Relaxed surfaces of Ni2BiS (Pmma)

Miller indices refer to the conventional cell with roughly a = 5.5 Å, b = 4.0 Å, c = 6.8 Å. A slab's termination, or an adsorbate's site, needn't be the most stable one. Unless it was free, the lattice is the bulk crystal's, which may come from another functional.

A (001) slab (4 Bi, 8 Ni and 4 S atoms), relaxed in r2SCAN:
16
Lattice="3.9549 0 0 0 5.4424 0 0 0 24.7797" pbc="T T F"
S 0 4.082 7.239
Bi 1.977 1.361 7.313
Ni 1.977 4.082 8.138
Ni 0 2.725 9.006
Ni 0 5.439 9.006
Ni 1.977 1.361 9.852
Bi 1.977 4.082 10.69
S 0 1.361 10.771
S 0 4.082 14.009
Bi 1.977 1.361 14.09
Ni 1.977 4.082 14.928
Ni 0 0.004 15.774
Ni 0 2.718 15.774
Ni 1.977 1.361 16.641
S 0 1.361 17.541
Bi 1.977 4.082 17.467

A (001) slab with CO added as an adsorbate (8 Bi, 1 C, 16 Ni, 1 O and 8 S atoms), relaxed in r2SCAN with the first 20 atoms held:
34
Lattice="3.9549 5.4424 0 -3.9549 5.4424 0 0 0 24.7797" pbc="T T F"
S 0 4.082 5.989
S 0 9.524 5.989
Bi -1.977 6.803 6.063
Bi 1.977 6.803 6.063
Ni -1.977 4.082 6.888
Ni 1.977 4.082 6.888
Ni 0 2.725 7.756
Ni 0 5.439 7.756
Ni 0 8.167 7.756
Ni 0 10.881 7.756
Ni -1.977 6.803 8.602
Ni 1.977 6.803 8.602
Bi -1.977 4.082 9.44
Bi 1.977 4.082 9.44
S 0 1.361 9.521
S 0 6.803 9.521
S 0 4.082 12.759
Bi -1.977 6.803 12.84
Bi 1.977 6.803 12.84
S 0 9.524 12.759
Ni -1.977 4.096 13.638
Ni 1.977 4.079 13.626
Ni 0.057 2.646 14.413
Ni -0.057 8.089 14.413
Ni -3.912 5.48 14.467
Ni -0.042 5.479 14.467
Ni 1.977 6.832 15.487
Bi 1.977 4.034 16.147
S 0.119 1.375 16.178
Bi -1.977 4.193 16.161
S -0.119 6.817 16.178
Ni -1.977 6.856 17.344
C -1.977 6.891 19.109
O -1.977 6.912 20.253

A (001) slab with CO added as an adsorbate (8 Bi, 1 C, 16 Ni, 1 O and 8 S atoms), relaxed in r2SCAN with the first 20 atoms held:
34
Lattice="3.9549 5.4424 0 -3.9549 5.4424 0 0 0 24.7797" pbc="T T F"
S 0 4.082 5.989
S 0 9.524 5.989
Bi -1.977 6.803 6.063
Bi 1.977 6.803 6.063
Ni -1.977 4.082 6.888
Ni 1.977 4.082 6.888
Ni 0 2.725 7.756
Ni 0 5.439 7.756
Ni 0 8.167 7.756
Ni 0 10.881 7.756
Ni -1.977 6.803 8.602
Ni 1.977 6.803 8.602
Bi -1.977 4.082 9.44
Bi 1.977 4.082 9.44
S 0 1.361 9.521
S 0 6.803 9.521
S 0 4.082 12.759
Bi -1.977 6.803 12.84
Bi 1.977 6.803 12.84
S 0 9.524 12.759
Ni -1.977 4.08 13.684
Ni 1.978 4.081 13.687
Ni -0.001 2.708 14.512
Ni -3.953 5.44 14.53
Ni -0.001 5.44 14.53
Ni 0.001 8.15 14.512
Ni -1.977 6.803 15.393
Ni 1.978 6.799 15.391
Bi -1.978 4.081 16.226
Bi 1.978 4.084 16.227
S 0 1.362 16.291
S 0 6.804 16.291
C -1.997 6.413 19.409
O -2.004 7.505 19.69

A (001) slab (8 Bi, 16 Ni and 8 S atoms), relaxed in r2SCAN with the first 20 atoms held:
32
Lattice="3.9549 5.4424 0 -3.9549 5.4424 0 0 0 24.7797" pbc="T T F"
S 0 4.082 5.989
S 0 9.524 5.989
Bi -1.977 6.803 6.063
Bi 1.977 6.803 6.063
Ni -1.977 4.082 6.888
Ni 1.977 4.082 6.888
Ni 0 2.725 7.756
Ni 0 5.439 7.756
Ni 0 8.167 7.756
Ni 0 10.881 7.756
Ni -1.977 6.803 8.602
Ni 1.977 6.803 8.602
Bi -1.977 4.082 9.44
Bi 1.977 4.082 9.44
S 0 1.361 9.521
S 0 6.803 9.521
S 0 4.082 12.759
Bi -1.977 6.803 12.84
Bi 1.977 6.803 12.84
S 0 9.524 12.759
Ni -1.977 4.083 13.688
Ni 1.977 4.082 13.688
Ni 0 2.702 14.503
Ni 0 5.436 14.537
Ni 0 8.144 14.503
Ni 0 10.878 14.537
Ni -1.977 6.805 15.393
Ni 1.977 6.805 15.392
Bi -1.977 4.084 16.228
Bi 1.977 4.082 16.228
S 0 1.364 16.29
S 0 6.806 16.29
